Relaxed structures: In0.375Al0.1875Ga0.4375As/GaAs0.5Sb0.5 on InP(001)

Each layer is strained to the substrate's lattice, and an alloy is one quasirandom cell.

A superlattice of the two layers (Al5As38Ga36In7Sb10), relaxed in r2SCAN:
96
Lattice="8.3226 0 0 0 8.3226 0 0 0 34.8538" pbc="T T T"
Ga 4.144 4.095 0.64
Al 0.015 4.169 0.582
Ga 4.167 0.055 0.728
Al 8.321 8.314 0.664
As 6.256 4.222 1.94
As 2.066 4.142 2.008
As 2.069 0.018 2.094
As 6.26 8.253 2.061
Ga 2.084 6.201 3.425
Ga 6.241 6.19 3.431
Ga 2.068 2.122 3.475
In 6.264 2.123 3.522
As 0.005 6.137 4.815
As 4.157 6.147 4.814
As 4.047 2.177 4.943
As 0.127 2.177 4.98
Al 0.034 4.205 6.366
Ga 4.119 4.204 6.355
In 0.042 8.271 6.372
In 4.12 8.284 6.366
As 6.24 4.17 7.689
As 2.077 4.275 7.81
As 6.241 0.003 7.88
As 2.084 8.214 8.001
In 2.08 2.131 9.382
In 6.24 2.137 9.382
Ga 2.084 6.194 9.384
In 6.243 6.196 9.381
As 0.112 6.21 10.875
As 4.055 6.209 10.866
As 0.002 2.104 10.992
As 4.156 2.104 10.984
Al 0.031 4.192 12.317
Ga 4.121 4.196 12.323
Al 0.04 8.286 12.259
Ga 4.113 8.28 12.266
As 6.239 4.278 13.625
As 6.24 8.2 13.553
As 2.078 8.316 13.716
As 2.078 4.165 13.751
In 6.222 2.05 15.032
Ga 2.093 2.075 15.123
Ga 2.082 6.246 15.135
Ga 6.24 6.268 15.086
As 0.062 2.06 16.526
As 4.18 6.262 16.506
As 8.304 6.26 16.501
As 4.094 2.065 16.575
Ga 0.007 0.011 17.922
Ga 4.23 4.181 17.887
Ga 8.262 4.153 17.85
Ga 4.152 8.309 17.954
As 6.256 0.011 19.309
As 6.261 4.147 19.303
As 2.063 8.321 19.345
Sb 2.068 4.174 19.385
Ga 6.249 2.073 20.731
Ga 6.31 6.244 20.673
Ga 2.077 1.973 20.84
Ga 1.988 6.363 20.822
As 4.196 2.034 22.185
As 8.29 2.048 22.179
Sb 4.193 6.269 22.247
As 8.269 6.28 22.192
Ga 8.311 4.159 23.523
Ga 8.225 0.01 23.629
Ga 4.165 4.027 23.634
Ga 4.275 0.116 23.744
Sb 2.054 0.037 25.18
As 6.286 0.049 25.166
Sb 2.043 4.118 25.167
Sb 6.274 4.131 25.17
Ga 6.246 6.362 26.591
Ga 6.348 1.978 26.706
Ga 2.085 6.237 26.706
Ga 1.962 2.079 26.822
As 8.275 2.041 28.246
Sb 4.194 2.052 28.244
Sb 4.205 6.278 28.246
Sb 8.286 6.267 28.235
Ga 8.208 4.048 29.676
Ga 8.314 0.1 29.779
Ga 4.298 4.159 29.785
Ga 4.164 0.011 29.887
As 6.276 0.032 31.226
As 2.043 0.054 31.215
Sb 2.055 4.128 31.173
As 6.29 4.125 31.238
Ga 1.952 6.34 32.589
Ga 6.357 6.254 32.571
Ga 2.078 2.005 32.743
Ga 6.252 2.063 32.687
Sb 4.149 6.267 34.019
As 4.176 2.046 34.109
As 8.312 2.053 34.118
As 0.002 6.27 34.081
